Relaxed point defects in NiPd3Si4 (Pmc21)

Each is one defect in a periodic cell, named by the atoms that it adds and removes. Nearby atoms may have rearranged, and its site needn't be the most stable one. Unless it was free, the lattice is the bulk crystal's, which may come from another functional.

One Ni vacancy (Ni11Pd36Si48), relaxed in r2SCAN:
95
Lattice="0 0 10.9719 -10.2043 0 -5.486 0 -12.0278 0" pbc="T T T"
Si -8.497 -7.148 -3.698
Si -8.65 -0.809 -3.725
Pd -8.566 -9.524 -2.756
Pd -8.536 -3.277 -2.755
Ni -6.899 -11.709 -2.74
Pd -6.791 -5.649 -2.723
Si -6.82 -8.025 -1.783
Si -3.404 -8.023 -1.775
Si -6.808 -1.779 -1.792
Si -3.392 -1.76 -1.79
Si -8.482 -11.202 -0.976
Si -5.115 -11.168 -1.019
Si -8.51 -4.876 -0.964
Si -5.097 -4.878 -0.954
Pd -8.495 -8.756 -0.022
Pd -5.1 -8.754 -0.021
Pd -1.694 -8.756 -0.019
Pd -6.8 -6.37 0.017
Pd -3.403 -6.366 0.022
Pd 0 -6.379 0.024
Pd -8.501 -2.52 -0.023
Pd -5.088 -2.529 -0.008
Pd -1.696 -2.509 -0.001
Ni -6.761 -0.35 0.035
Ni -3.433 -0.331 0.007
Si -6.795 -10.278 0.948
Si -3.382 -10.268 0.954
Si 0 -10.324 1.005
Si -6.808 -4.004 0.959
Si -3.381 -3.987 0.994
Si 0 -4.015 0.972
Si -8.487 -0.868 1.747
Si -8.504 -7.147 1.781
Si -5.105 -7.145 1.784
Si -1.708 -7.148 1.787
Si -5.059 -0.86 1.773
Si -1.554 -0.809 1.761
Ni -3.305 -11.709 2.746
Pd -8.502 -9.507 2.72
Pd -5.082 -9.51 2.722
Pd -1.639 -9.524 2.73
Pd -8.507 -3.279 2.724
Pd -5.124 -3.278 2.728
Pd -1.668 -3.277 2.731
Ni -6.792 -11.695 2.763
Pd -6.815 -5.655 2.764
Pd 0 -5.668 2.77
Pd -3.414 -5.649 2.763
Si 0 -1.522 3.609
Si -6.8 -8.023 3.711
Si -3.384 -8.025 3.703
Si 0 -8.016 3.719
Si -6.812 -1.76 3.696
Si -3.397 -1.779 3.694
Si -8.483 -11.162 4.482
Si -5.089 -11.168 4.467
Si -1.723 -11.202 4.51
Si -8.508 -4.881 4.533
Si -5.107 -4.878 4.532
Si -1.695 -4.876 4.522
Pd -8.51 -8.756 5.467
Pd -5.104 -8.754 5.465
Pd -1.709 -8.756 5.464
Pd -6.801 -6.366 5.508
Pd -3.404 -6.37 5.503
Pd 0 -6.38 5.513
Pd -8.509 -2.509 5.485
Pd -5.116 -2.529 5.478
Pd -1.703 -2.52 5.463
Ni -3.443 -0.35 5.521
Ni -6.772 -0.331 5.493
Ni 0 -0.317 5.527
Si -6.823 -10.268 6.44
Si -3.409 -10.278 6.434
Si 0 -10.259 6.43
Si -3.396 -4.004 6.445
Si 0 -3.999 6.443
Si -6.823 -3.987 6.48
Si -1.717 -0.868 7.232
Si -5.099 -7.145 7.27
Si -1.701 -7.147 7.267
Si -5.145 -0.86 7.259
Ni -3.412 -11.695 8.249
Ni 0 -11.702 8.238
Pd -5.122 -9.51 8.208
Pd -1.702 -9.507 8.206
Pd -3.39 -5.655 8.25
Pd 0 -5.654 8.248
Pd -5.08 -3.278 8.213
Pd -1.697 -3.279 8.21
Si 0 -8.025 9.199
Si 0 -1.772 9.172
Si -1.722 -11.162 9.968
Si -1.696 -4.881 10.019
Ni 0 -0.316 10.96
